Relaxed structures from a DFT study of an adlayer of Me-amd on Al/Co-terminated CoAl(110)

They can include metastable forms and reference structures, such as a clean host or a free molecule. Learned potentials proposed many of the starting structures, and made any amorphous part.

A slab (Al56C24Co56H54N12), relaxed in rev-vdW-DF2 with the first 56 atoms held:
202
Lattice="13.9062 0 0 -4.6354 11.472 0 0 0 27.5" pbc="T T F"
Al 0 0 6
Al 6.953 0 6
Co 4.635 0.819 6
Co 11.589 0.819 6
Al 2.318 1.639 6
Al 9.271 1.639 6
Co 0 2.458 6
Co 6.953 2.458 6
Al 4.635 3.278 6
Al 11.589 3.278 6
Co 2.318 4.097 6
Co 9.271 4.097 6
Al 0 4.917 6
Al 6.953 4.917 6
Co -2.318 5.736 6
Co 4.635 5.736 6
Al 2.318 6.555 6
Al 9.271 6.555 6
Co 0 7.375 6
Co 6.953 7.375 6
Al -2.318 8.194 6
Al 4.635 8.194 6
Co 2.318 9.014 6
Co 9.271 9.014 6
Al 0 9.833 6
Al 6.953 9.833 6
Co -2.318 10.653 6
Co 4.635 10.653 6
Al 3.477 0 8.007
Al 10.43 0 8.007
Co 1.159 0.819 8.007
Co 8.112 0.819 8.007
Al 5.794 1.639 8.007
Al 12.747 1.639 8.007
Co 3.477 2.458 8.007
Co 10.43 2.458 8.007
Al 1.159 3.278 8.007
Al 8.112 3.278 8.007
Co -1.159 4.097 8.007
Co 5.794 4.097 8.007
Al 3.477 4.917 8.007
Al 10.43 4.917 8.007
Co 1.159 5.736 8.007
Co 8.112 5.736 8.007
Al -1.159 6.555 8.007
Al 5.794 6.555 8.007
Co 3.477 7.375 8.007
Co 10.43 7.375 8.007
Al 1.159 8.194 8.007
Al 8.112 8.194 8.007
Co -1.159 9.014 8.007
Co 5.794 9.014 8.007
Al -3.477 9.833 8.007
Al 3.477 9.833 8.007
Co 1.159 10.653 8.007
Co 8.112 10.653 8.007
Al 0.003 0.013 10.005
Al 6.956 0.013 10.005
Co 4.626 0.848 10.045
Co 11.579 0.848 10.045
Al 2.325 1.633 10.046
Al 9.278 1.633 10.046
Co 2.324 4.083 9.995
Co 9.277 4.083 9.995
Al 0.005 4.911 9.986
Al 6.959 4.911 9.986
Co -2.312 5.734 9.982
Co 4.641 5.734 9.982
Al 2.333 6.573 10.018
Al 9.286 6.574 10.018
Co 0.02 7.386 9.982
Co 6.973 7.386 9.982
Al -2.34 8.189 9.992
Al 4.613 8.189 9.992
Co 2.291 8.989 9.987
Co 9.245 8.989 9.987
Al -0.004 9.841 9.982
Al 6.949 9.841 9.982
Co -2.308 10.666 9.985
Co 4.645 10.666 9.985
Co -0.005 2.436 10.055
Co 6.948 2.436 10.056
Al 4.648 3.269 10.083
Al 11.601 3.269 10.083
Co 1.154 5.793 11.875
Co 8.107 5.794 11.875
Co -1.187 9.038 11.856
Co 5.766 9.038 11.856
Al -3.527 9.817 11.902
Al 3.426 9.816 11.902
Co 1.118 10.686 11.877
Co 8.071 10.686 11.878
Co 1.171 0.815 12.005
Co 8.124 0.816 12.005
Co -1.092 4.244 12.011
Co 5.861 4.244 12.011
Al 3.494 4.933 11.969
Al 10.447 4.933 11.969
Al -1.178 6.643 11.957
Al 5.776 6.643 11.957
Co 3.383 2.506 12.102
Co 10.336 2.506 12.103
Al 1.131 3.293 12.051
Al 8.084 3.293 12.052
Co 3.446 7.371 12.138
Co 10.399 7.371 12.138
Al -1.175 11.453 12.158
Al 5.778 11.453 12.158
Al 5.778 1.657 12.255
Al 12.732 1.657 12.255
Al 1.118 8.26 12.272
Al 8.071 8.26 12.271
H 1.372 5.617 13.663
H 8.325 5.617 13.664
N -0.06 4.011 13.801
N 6.895 4.009 13.8
N 2.219 0.282 13.855
N 9.172 0.282 13.855
H -2.691 9.67 13.977
H 4.26 9.67 13.977
N 3.154 2.383 14.053
N 10.107 2.383 14.053
N 3.312 7.318 14.125
N 10.264 7.319 14.126
N 6.071 1.912 14.225
N 13.024 1.913 14.226
N 1.273 8.396 14.231
N 8.225 8.398 14.23
H 4.346 4.051 14.325
H 11.299 4.051 14.325
C 0.554 5.224 14.344
C 7.509 5.223 14.344
H -2.041 6 14.271
H 4.914 5.999 14.269
H -0.663 9.095 14.353
H 6.289 9.095 14.351
H -0.161 6.032 14.534
H 6.792 6.03 14.537
H 0.761 11.454 14.451
H 7.707 11.457 14.452
C 2.58 1.351 14.635
C 9.533 1.351 14.635
C -2.844 10.567 14.608
C 4.108 10.567 14.607
C -0.396 3.042 14.699
C 6.557 3.041 14.698
C 2.352 7.896 14.847
C 9.304 7.898 14.847
C 3.598 3.486 14.891
C 10.552 3.486 14.892
C -2.593 6.689 14.918
C 4.362 6.688 14.917
H -3.907 10.596 14.882
H 3.044 10.597 14.882
C 0.176 8.888 15.038
C 7.128 8.89 15.036
C 5.706 0.821 15.099
C 12.658 0.822 15.1
H 2.771 4.174 15.125
H 9.725 4.173 15.128
H 1.114 5.048 15.278
H 8.069 5.045 15.278
H -1.883 7.422 15.33
H 5.072 7.421 15.329
H -2.235 10.391 15.511
H 4.717 10.391 15.511
H 0.404 9.826 15.577
H 7.355 9.828 15.574
H 6.534 0.468 15.733
H 13.488 0.464 15.73
H 4.867 1.078 15.762
H 11.823 1.082 15.768
H 4.05 3.162 15.842
H 11.005 3.161 15.842
H 3.959 6.096 15.76
H 10.91 6.098 15.761
H -0.152 8.151 15.794
H 6.799 8.154 15.793
C 2.36 1.274 16.13
C 9.314 1.274 16.13
C -0.268 3.309 16.179
C 6.683 3.309 16.179
H 1.353 0.903 16.359
H 8.307 0.903 16.36
H -0.82 4.228 16.439
H 6.134 4.229 16.436
C 2.474 8.01 16.354
C 9.424 8.012 16.354
H 0.773 3.465 16.491
H 7.724 3.46 16.492
H 3.063 0.569 16.604
H 10.017 0.568 16.603
H 2.486 2.242 16.621
H 9.441 2.241 16.622
H 3.515 8.165 16.665
H 10.465 8.166 16.666
H 1.879 8.85 16.733
H 8.83 8.852 16.732
H -0.675 2.484 16.773
H 6.271 2.485 16.772
H 2.112 7.098 16.861
H 9.061 7.1 16.861

A slab (Al56C24Co56H54N12), relaxed in rev-vdW-DF2 with the first 56 atoms held:
202
Lattice="13.9062 0 0 -4.6354 11.472 0 0 0 27.5" pbc="T T F"
Al 0 0 6
Al 6.953 0 6
Co 4.635 0.819 6
Co 11.589 0.819 6
Al 2.318 1.639 6
Al 9.271 1.639 6
Co 0 2.458 6
Co 6.953 2.458 6
Al 4.635 3.278 6
Al 11.589 3.278 6
Co 2.318 4.097 6
Co 9.271 4.097 6
Al 0 4.917 6
Al 6.953 4.917 6
Co -2.318 5.736 6
Co 4.635 5.736 6
Al 2.318 6.555 6
Al 9.271 6.555 6
Co 0 7.375 6
Co 6.953 7.375 6
Al -2.318 8.194 6
Al 4.635 8.194 6
Co 2.318 9.014 6
Co 9.271 9.014 6
Al 0 9.833 6
Al 6.953 9.833 6
Co -2.318 10.653 6
Co 4.635 10.653 6
Al 3.477 0 8.007
Al 10.43 0 8.007
Co 1.159 0.819 8.007
Co 8.112 0.819 8.007
Al 5.794 1.639 8.007
Al 12.747 1.639 8.007
Co 3.477 2.458 8.007
Co 10.43 2.458 8.007
Al 1.159 3.278 8.007
Al 8.112 3.278 8.007
Co -1.159 4.097 8.007
Co 5.794 4.097 8.007
Al 3.477 4.917 8.007
Al 10.43 4.917 8.007
Co 1.159 5.736 8.007
Co 8.112 5.736 8.007
Al -1.159 6.555 8.007
Al 5.794 6.555 8.007
Co 3.477 7.375 8.007
Co 10.43 7.375 8.007
Al 1.159 8.194 8.007
Al 8.112 8.194 8.007
Co -1.159 9.014 8.007
Co 5.794 9.014 8.007
Al -3.477 9.833 8.007
Al 3.477 9.833 8.007
Co 1.159 10.653 8.007
Co 8.112 10.653 8.007
Al 6.96 -0.001 9.965
Co 4.602 0.824 10.003
Co 11.576 0.799 10.034
Al 2.338 1.646 10.02
Al 9.301 1.645 10.018
Co -0.011 2.469 9.972
Co 6.941 2.478 9.967
Co 2.326 4.087 9.972
Co 9.28 4.08 9.967
Al -0.023 4.911 10.02
Al 6.921 4.912 10.017
Co -2.286 5.733 10.002
Co 4.646 5.759 10.034
Al 2.314 6.573 9.995
Al 9.262 6.558 9.964
Co -0.013 7.355 10.007
Co 6.932 7.362 10.048
Al -2.31 8.197 9.975
Al 4.616 8.195 10.039
Co 2.321 9.02 10.019
Co 9.266 9.009 10.019
Al -0.01 9.833 9.976
Al 6.971 9.835 10.039
Co -2.307 10.674 10.007
Co 4.655 10.668 10.047
Al 9.272 11.455 9.997
Al 4.633 3.278 10.067
Al 11.589 3.28 10.067
Co 10.438 7.361 11.835
Co 1.146 10.671 11.837
Co 1.155 0.848 11.874
Co 8.092 0.857 11.851
Co 1.159 5.71 11.873
Co 8.128 5.703 11.851
Co -1.161 9.015 11.879
Co 5.793 9.018 11.907
Al 5.773 1.626 11.959
Al 12.729 1.653 11.962
Al 1.156 3.279 11.977
Al 8.11 3.28 11.981
Al 3.491 4.905 11.961
Al 10.447 4.935 11.957
Co 3.371 7.355 12.029
Co 8.211 10.676 12.032
Co 3.417 2.45 12.134
Co 10.369 2.482 12.128
Co -1.104 4.109 12.134
Co 5.851 4.079 12.13
Al 1.089 8.22 12.053
Al 8.086 8.179 12.133
Al -3.413 9.81 12.054
Al 3.501 9.852 12.13
Al 10.498 0.009 12.34
Al -1.198 6.59 12.349
Al 5.721 6.553 12.332
Al -1.125 11.441 12.348
H 0.705 0.764 13.847
H 1.599 5.794 13.838
N 2.452 7.726 13.847
N 9.114 10.309 13.855
H 7.908 0.542 14.016
H 8.293 6.022 14.02
N 8.588 8.081 14.027
N 2.973 9.956 14.019
N 3.264 2.436 14.112
N 10.191 2.517 14.112
N -0.96 4.125 14.114
N 6.017 4.056 14.114
N 3.647 0.177 14.301
N 10.542 0.247 14.296
H 5.791 1.977 14.282
H 12.698 2.063 14.27
H 3.509 4.499 14.269
H 10.409 4.598 14.271
N 5.659 6.326 14.289
N -1.347 6.384 14.301
H 5.035 8.281 14.437
H -2.091 8.295 14.495
H -0.263 9.731 14.493
H 6.541 9.768 14.463
C 1.913 6.574 14.567
C 2.547 8.845 14.606
C 9.013 9.192 14.614
C -4.251 11.459 14.575
C 8.669 6.803 14.712
C 2.889 11.233 14.704
H 7.361 2.57 14.848
C 6.281 2.805 14.812
C -0.719 2.879 14.815
C 3.017 3.682 14.811
C 9.93 3.769 14.809
H 6.486 0.03 14.949
C 3.365 1.353 14.875
C 10.286 1.428 14.872
H 0.358 2.638 14.879
H 1.939 3.921 14.867
H 8.85 4 14.861
C 5.911 5.146 14.871
C -1.063 5.208 14.876
H 9.706 6.537 14.967
C -1.692 7.502 15.147
C 5.378 7.483 15.11
C -0.657 10.526 15.146
C 6.183 10.567 15.126
H 13.527 0.444 15.229
H 2.675 6.122 15.224
H 1.027 6.829 15.164
H -3.37 11.201 15.178
H 8.052 6.767 15.626
H 3.498 11.267 15.623
H -0.825 7.923 15.692
H 6.266 7.863 15.652
H -1.53 10.112 15.686
H 5.29 10.183 15.657
H 5.891 2.787 15.843
H -1.136 2.861 15.836
H 3.426 3.702 15.836
H 10.335 3.792 15.835
H -2.456 7.24 15.901
H 4.585 7.292 15.855
H 0.106 10.779 15.904
H 6.963 10.766 15.882
C 2.178 8.819 16.068
C 9.373 9.217 16.079
H 1.095 8.695 16.218
H -3.45 9.328 16.236
C 3.143 1.423 16.375
C 10.094 1.509 16.375
C -0.842 5.14 16.376
C 6.083 5.071 16.377
H 2.289 2.069 16.62
H 9.205 2.105 16.628
H 0.008 4.489 16.622
H 6.979 4.491 16.643
H 2.668 7.977 16.578
H 9.055 8.296 16.579
H 2.48 9.746 16.567
H 8.89 10.067 16.583
H 2.941 0.43 16.791
H 9.969 0.515 16.817
H -0.632 6.133 16.789
H 6.184 6.067 16.819
H 4.024 1.827 16.904
H 10.958 1.983 16.873
H 5.222 4.582 16.863
H -1.725 4.744 16.907

A slab (Al56C28Co56H63N14), relaxed in rev-vdW-DF2 with the first 56 atoms held:
217
Lattice="13.9062 0 0 -4.6354 11.472 0 0 0 27.5" pbc="T T F"
Al 0 0 6
Al 6.953 0 6
Co 4.635 0.819 6
Co 11.589 0.819 6
Al 2.318 1.639 6
Al 9.271 1.639 6
Co 0 2.458 6
Co 6.953 2.458 6
Al 4.635 3.278 6
Al 11.589 3.278 6
Co 2.318 4.097 6
Co 9.271 4.097 6
Al 0 4.917 6
Al 6.953 4.917 6
Co -2.318 5.736 6
Co 4.635 5.736 6
Al 2.318 6.555 6
Al 9.271 6.555 6
Co 0 7.375 6
Co 6.953 7.375 6
Al -2.318 8.194 6
Al 4.635 8.194 6
Co 2.318 9.014 6
Co 9.271 9.014 6
Al 0 9.833 6
Al 6.953 9.833 6
Co -2.318 10.653 6
Co 4.635 10.653 6
Al 3.477 0 8.007
Al 10.43 0 8.007
Co 1.159 0.819 8.007
Co 8.112 0.819 8.007
Al 5.794 1.639 8.007
Al 12.747 1.639 8.007
Co 3.477 2.458 8.007
Co 10.43 2.458 8.007
Al 1.159 3.278 8.007
Al 8.112 3.278 8.007
Co -1.159 4.097 8.007
Co 5.794 4.097 8.007
Al 3.477 4.917 8.007
Al 10.43 4.917 8.007
Co 1.159 5.736 8.007
Co 8.112 5.736 8.007
Al -1.159 6.555 8.007
Al 5.794 6.555 8.007
Co 3.477 7.375 8.007
Co 10.43 7.375 8.007
Al 1.159 8.194 8.007
Al 8.112 8.194 8.007
Co -1.159 9.014 8.007
Co 5.794 9.014 8.007
Al -3.477 9.833 8.007
Al 3.477 9.833 8.007
Co 1.159 10.653 8.007
Co 8.112 10.653 8.007
Co 11.578 5.751 9.945
Co 4.643 0.847 9.997
Co 11.618 0.834 10.02
Al 2.322 1.655 9.989
Co -0.02 2.438 9.99
Co 6.944 2.433 10.004
Al 4.645 3.277 10.05
Al 11.589 3.261 9.991
Co 2.342 4.116 9.988
Co 9.267 4.085 9.958
Al 0.012 4.934 9.972
Al 6.931 4.899 10.005
Co 4.621 5.712 10.002
Al 9.263 6.572 10.01
Co 0.022 7.382 9.966
Co 6.968 7.391 9.998
Al -2.319 8.201 10.041
Al 4.601 8.187 10.019
Co 2.303 9.009 10.042
Al 0.029 9.836 10.015
Al 6.964 9.84 10.02
Co -2.34 10.631 9.987
Co 4.621 10.664 9.995
Al 9.258 11.452 10.049
Al 9.288 1.633 10.051
Al 2.301 6.576 10.055
Co 9.275 9.002 10.072
Al 2.321 11.46 10.055
Co -1.157 4.128 11.832
Co 1.161 0.861 11.891
Al 8.119 3.242 11.941
Al 1.145 3.309 11.905
Al 10.438 4.917 11.902
Co 8.099 5.679 11.885
Al -1.14 6.609 11.923
Al 5.786 6.564 11.916
Co -1.024 9.007 11.935
Co 5.781 9.005 11.889
Al -1.185 11.469 11.881
Al 10.439 0.028 11.971
Co 3.471 2.512 12.043
Co 1.069 5.797 12.01
Co 1.193 10.651 12.044
Co 8.123 0.777 12.079
Al 5.758 1.593 12.127
Co 10.539 2.535 12.07
Co 5.792 4.029 12.102
Al 3.484 4.936 12.09
Co 3.355 7.347 12.053
Co 10.428 7.277 12.058
Al 3.498 9.778 12.113
Co 8.078 10.645 12.082
Al -3.454 9.807 12.168
Al 8.104 8.159 12.256
Al 12.789 1.636 12.41
Al 1.291 8.378 12.936
N 5.667 0.355 13.818
N 3.358 6.113 13.799
N 1.17 5.431 13.906
H 3.581 0.085 14.001
N 7.922 0.725 14.026
N 3.545 2.735 13.974
N 10.657 3.028 13.998
N 5.605 3.805 14.046
H -0.667 4.468 13.967
H 5.422 6.251 14.021
N 10.333 6.892 14.015
N 8.125 10.424 14.047
H 1.531 2.28 14.06
H -1.557 6.465 14.116
N 8.11 7.459 14.121
H -1.582 9.405 14.132
N -3.544 9.996 14.093
H 8.604 3.002 14.209
H 9.292 4.626 14.204
H 6.055 10.212 14.244
H 9.899 1.092 14.367
N 12.692 2.024 14.376
H 7.326 4.917 14.356
H 6.224 8.254 14.442
C 2.271 5.749 14.548
C 4.494 0.033 14.608
C 6.774 0.494 14.608
C 9.458 3.596 14.56
C 4.513 6.478 14.592
H -0.561 7.793 14.648
H 11.365 0.321 14.679
C 2.389 2.326 14.741
C 4.574 3.228 14.676
C 0.116 4.787 14.671
C -2.459 6.279 14.698
C 9.215 6.979 14.716
C 6.899 10.72 14.738
C 11.634 2.703 14.839
H 11.345 5.188 14.771
H 4.461 7.546 14.827
C 9.209 10.151 14.753
C 9.049 0.739 14.932
H 0.406 0.846 14.891
C 6.638 4.301 14.941
C -2.404 9.583 14.851
C 7.03 7.793 15.024
N 1.344 8.479 14.993
H -0.043 10.488 14.995
H 2.478 1.318 15.184
H 0.484 3.9 15.194
H 4.587 11.192 15.301
H 4.333 0.73 15.44
C -0.334 1.476 15.384
H 7.19 3.478 15.423
H -0.336 5.45 15.422
H -2.577 8.643 15.39
H 4.598 5.896 15.522
C 0.055 8.068 15.504
H 2.152 3.022 15.557
H 6.626 6.924 15.561
H -2.076 10.339 15.588
H 9.408 3.589 15.659
H -2.273 6.687 15.708
N 3.496 9.073 15.718
H 8.912 1.403 15.802
H 6.231 4.918 15.759
H 7.355 8.508 15.791
H 6.88 10.441 15.8
H 0.209 2.24 15.97
C 2.239 8.81 15.973
C 6.725 0.433 16.118
H 13.016 0.87 16.115
C 2.331 5.682 16.053
H -0.485 8.855 16.058
C 4.618 3.112 16.19
H 8.275 5.786 16.243
C 9.104 6.503 16.154
H 0.103 7.201 16.187
C 11.577 3.033 16.319
C 9.277 10.045 16.263
H 2.755 4.734 16.408
H 5.756 0.154 16.53
H 7.017 1.404 16.55
H 5.564 2.66 16.506
H 10.984 3.925 16.539
H 1.327 5.752 16.483
H 10.008 6.012 16.519
H 2.937 6.494 16.463
H 5.433 9.183 16.474
H 2.829 11.18 16.468
H 3.81 2.497 16.596
H 9.686 9.072 16.56
H 12.584 3.208 16.717
H 4.581 4.092 16.688
H -3.925 10.798 16.652
H 8.864 7.324 16.844
C 4.402 9.181 16.846
H 8.324 10.19 16.777
H 11.145 2.192 16.891
C 1.709 8.86 17.408
H 4.288 10.112 17.447
H 0.755 9.402 17.465
H 4.324 8.339 17.564
H 1.522 7.853 17.814
H 2.414 9.361 18.078

A slab (Al56C28Co56H63N14), relaxed in rev-vdW-DF2 with the first 56 atoms held:
217
Lattice="13.9062 0 0 -4.6354 11.472 0 0 0 27.5" pbc="T T F"
Al 0 0 6
Al 6.953 0 6
Co 4.635 0.819 6
Co 11.589 0.819 6
Al 2.318 1.639 6
Al 9.271 1.639 6
Co 0 2.458 6
Co 6.953 2.458 6
Al 4.635 3.278 6
Al 11.589 3.278 6
Co 2.318 4.097 6
Co 9.271 4.097 6
Al 0 4.917 6
Al 6.953 4.917 6
Co -2.318 5.736 6
Co 4.635 5.736 6
Al 2.318 6.555 6
Al 9.271 6.555 6
Co 0 7.375 6
Co 6.953 7.375 6
Al -2.318 8.194 6
Al 4.635 8.194 6
Co 2.318 9.014 6
Co 9.271 9.014 6
Al 0 9.833 6
Al 6.953 9.833 6
Co -2.318 10.653 6
Co 4.635 10.653 6
Al 3.477 0 8.007
Al 10.43 0 8.007
Co 1.159 0.819 8.007
Co 8.112 0.819 8.007
Al 5.794 1.639 8.007
Al 12.747 1.639 8.007
Co 3.477 2.458 8.007
Co 10.43 2.458 8.007
Al 1.159 3.278 8.007
Al 8.112 3.278 8.007
Co -1.159 4.097 8.007
Co 5.794 4.097 8.007
Al 3.477 4.917 8.007
Al 10.43 4.917 8.007
Co 1.159 5.736 8.007
Co 8.112 5.736 8.007
Al -1.159 6.555 8.007
Al 5.794 6.555 8.007
Co 3.477 7.375 8.007
Co 10.43 7.375 8.007
Al 1.159 8.194 8.007
Al 8.112 8.194 8.007
Co -1.159 9.014 8.007
Co 5.794 9.014 8.007
Al -3.477 9.833 8.007
Al 3.477 9.833 8.007
Co 1.159 10.653 8.007
Co 8.112 10.653 8.007
Co 11.579 5.75 9.945
Co 4.643 0.847 9.998
Co 11.618 0.833 10.018
Al 2.324 1.655 9.991
Co -0.019 2.438 9.99
Co 6.944 2.433 10.005
Al 11.59 3.261 9.989
Co 2.344 4.115 9.989
Co 9.268 4.082 9.957
Al 0.014 4.934 9.973
Al 6.932 4.899 10.004
Co 4.621 5.712 10.003
Al 9.264 6.572 10.009
Co 0.022 7.381 9.967
Co 6.968 7.391 9.998
Al -2.319 8.201 10.041
Al 4.601 8.186 10.019
Co 2.303 9.008 10.042
Al 0.028 9.835 10.015
Al 6.964 9.839 10.018
Co -2.34 10.631 9.987
Co 4.621 10.662 9.995
Al 9.26 11.452 10.047
Al 9.287 1.631 10.051
Al 4.647 3.278 10.052
Al 2.301 6.576 10.056
Co 9.275 9.002 10.072
Al 2.321 11.459 10.056
Co -1.156 4.128 11.831
Co 1.166 0.859 11.89
Al 8.121 3.24 11.94
Al 1.148 3.307 11.907
Al 10.439 4.914 11.9
Co 8.102 5.678 11.882
Al -1.139 6.609 11.927
Al 5.788 6.564 11.916
Co -1.029 9.007 11.935
Co 5.78 9.004 11.888
Al -1.186 11.468 11.883
Al 10.438 0.028 11.968
Co 3.479 2.517 12.049
Co 1.069 5.795 12.012
Co 1.189 10.648 12.045
Co 8.12 0.773 12.084
Al 5.758 1.592 12.128
Co 10.54 2.529 12.065
Co 5.802 4.032 12.106
Al 3.487 4.937 12.093
Co 3.352 7.347 12.054
Co 10.427 7.276 12.055
Al 3.495 9.775 12.113
Co 8.079 10.643 12.076
Al -3.454 9.805 12.181
Al 8.106 8.155 12.257
Al 12.794 1.635 12.396
Al 1.284 8.374 12.939
N 5.654 0.343 13.815
N 3.359 6.117 13.799
N 1.173 5.432 13.909
H 3.563 0.084 13.997
N 7.908 0.713 14.033
N 3.57 2.75 13.98
N 10.658 3.003 13.991
H -0.661 4.463 13.974
H 5.423 6.257 14.018
N 10.333 6.897 14.008
N 8.11 10.434 14.039
H 1.551 2.319 14.071
N 5.631 3.823 14.054
H -1.563 6.444 14.131
N 8.115 7.478 14.134
N -3.564 9.992 14.11
H 8.601 2.976 14.188
H 9.294 4.598 14.224
H -1.61 9.387 14.165
H 6.037 10.229 14.224
H 9.879 1.094 14.391
N 12.706 2.026 14.361
H 7.35 4.947 14.369
H 6.228 8.281 14.409
C 2.273 5.752 14.55
C 4.477 0.027 14.604
H 11.35 0.344 14.631
C 6.757 0.481 14.609
C 9.456 3.56 14.556
C 4.515 6.485 14.59
C 2.41 2.352 14.749
C 4.6 3.243 14.683
C 0.119 4.789 14.677
H 11.313 5.17 14.748
C -2.476 6.261 14.695
C 9.227 7.014 14.726
H -0.58 7.79 14.654
C 6.879 10.745 14.713
C 11.642 2.69 14.829
H 4.462 7.554 14.822
C 9.184 10.157 14.757
C 9.029 0.728 14.946
H 0.425 0.849 14.868
C -2.431 9.578 14.879
C 6.662 4.329 14.952
C 7.021 7.825 15.014
N 1.328 8.473 14.997
H -0.066 10.481 14.99
H 2.487 1.341 15.187
H 0.49 3.907 15.206
H 4.573 11.18 15.308
H 4.32 0.725 15.435
C -0.313 1.479 15.365
H 7.215 3.511 15.439
H -0.335 5.454 15.424
H -2.611 8.645 15.43
H 4.602 5.905 15.521
H 6.599 6.959 15.541
C 0.038 8.064 15.509
H 2.183 3.046 15.57
H -2.1 10.341 15.608
H 9.4 3.516 15.654
H -2.306 6.639 15.72
N 3.48 9.067 15.72
H 8.879 1.383 15.822
H 6.253 4.948 15.768
H 7.328 8.546 15.782
H 6.847 10.488 15.781
H 0.231 2.243 15.948
C 2.224 8.803 15.976
C 6.702 0.418 16.12
H 13.04 0.874 16.098
C 2.335 5.689 16.055
H -0.499 8.851 16.065
C 4.643 3.126 16.196
C 9.209 6.581 16.182
H 0.086 7.196 16.191
C 11.581 3.018 16.31
H 9.454 5.513 16.266
C 9.228 10.053 16.268
H 2.76 4.743 16.413
H 5.733 0.132 16.527
H 5.598 2.695 16.514
H 11.009 3.925 16.525
H 1.331 5.761 16.485
H 2.942 6.502 16.462
H 5.418 9.197 16.469
H 2.807 11.169 16.473
H 6.985 1.39 16.554
H 3.847 2.493 16.599
H 9.544 9.05 16.578
H 12.588 3.168 16.716
H 4.584 4.105 16.696
H 8.236 6.737 16.655
H -3.923 10.749 16.664
H 9.962 7.113 16.781
C 4.388 9.178 16.845
H 8.283 10.276 16.769
H 11.124 2.187 16.877
C 1.697 8.847 17.413
H 0.745 9.393 17.475
H 4.265 10.101 17.455
H 4.326 8.326 17.555
H 1.505 7.839 17.814
H 2.406 9.34 18.085
